Relaxed surfaces of IrGa (Pm-3m)

Miller indices refer to the conventional cell with roughly a = 3.0 Å. A slab's termination, or an adsorbate's site, needn't be the most stable one. Unless it was free, the lattice is the bulk crystal's, which may come from another functional.

A (110) slab (4 Ga and 4 Ir atoms), relaxed in RPBE:
8
Lattice="3.0748 0 0 0 4.3484 0 0 0 20.8426" pbc="T T F"
Ga 1.537 2.174 6.96
Ir 0 0 7.284
Ga 1.537 0 9.319
Ir 0 2.174 9.404
Ir 0 0 11.439
Ga 1.537 2.174 11.523
Ir 0 2.174 13.558
Ga 1.537 0 13.882

A (110) slab with CO added as an adsorbate (1 C, 16 Ga, 16 Ir and 1 O atoms), relaxed in RPBE with the first 16 atoms held:
34
Lattice="6.1495 4.3484 0 -6.1495 4.3484 0 0 0 20.8426" pbc="T T F"
Ga -1.537 2.174 5.71
Ga 1.537 2.174 5.71
Ga -1.537 6.523 5.71
Ga 1.537 6.523 5.71
Ir 0 0 6.034
Ir -3.075 4.348 6.034
Ir 0 4.348 6.034
Ir 3.075 4.348 6.034
Ga -4.612 4.348 8.069
Ga -1.537 4.348 8.069
Ga 1.537 4.348 8.069
Ga 4.612 4.348 8.069
Ir -3.075 2.174 8.154
Ir 0 2.174 8.154
Ir 3.075 2.174 8.154
Ir 0 6.523 8.154
Ir -0.001 0.081 10.243
Ir -3.075 4.348 10.195
Ir -0.001 4.269 10.243
Ir 3.074 4.349 10.195
Ga -1.526 6.523 10.243
Ga 1.526 6.523 10.243
Ga -1.547 2.175 10.283
Ga 1.547 2.175 10.282
Ir -3.057 6.522 12.296
Ir 0 6.524 12.274
Ir 3.058 6.523 12.298
Ir 0 2.176 12.609
Ga -4.599 4.309 12.578
Ga 4.599 4.309 12.578
Ga -1.55 4.389 12.579
Ga 1.55 4.389 12.58
C 0.002 2.175 14.466
O 0.005 2.175 15.629

A (110) slab with CO added as an adsorbate (1 C, 16 Ga, 16 Ir and 1 O atoms), relaxed in RPBE with the first 16 atoms held:
34
Lattice="6.1495 4.3484 0 -6.1495 4.3484 0 0 0 20.8426" pbc="T T F"
Ga -1.537 2.174 5.71
Ga 1.537 2.174 5.71
Ga -1.537 6.523 5.71
Ga 1.537 6.523 5.71
Ir 0 0 6.034
Ir -3.075 4.348 6.034
Ir 0 4.348 6.034
Ir 3.075 4.348 6.034
Ga -4.612 4.348 8.069
Ga -1.537 4.348 8.069
Ga 1.537 4.348 8.069
Ga 4.612 4.348 8.069
Ir -3.075 2.174 8.154
Ir 0 2.174 8.154
Ir 3.075 2.174 8.154
Ir 0 6.523 8.154
Ir 0 0.016 10.208
Ga 1.515 2.174 10.249
Ir -3.074 4.331 10.208
Ir 0 4.327 10.212
Ir 3.075 4.37 10.211
Ga 1.561 6.522 10.249
Ga -1.537 2.174 10.298
Ga -1.538 6.522 10.277
Ir 2.921 2.183 12.302
Ir 0.155 6.515 12.301
Ir -0.108 2.148 12.474
Ir -2.966 2.194 12.477
Ga 4.616 4.163 12.46
Ga -1.54 4.533 12.46
Ga 1.541 4.349 12.791
Ga -4.612 4.35 12.795
C -1.535 2.177 13.971
O -1.536 2.184 15.159
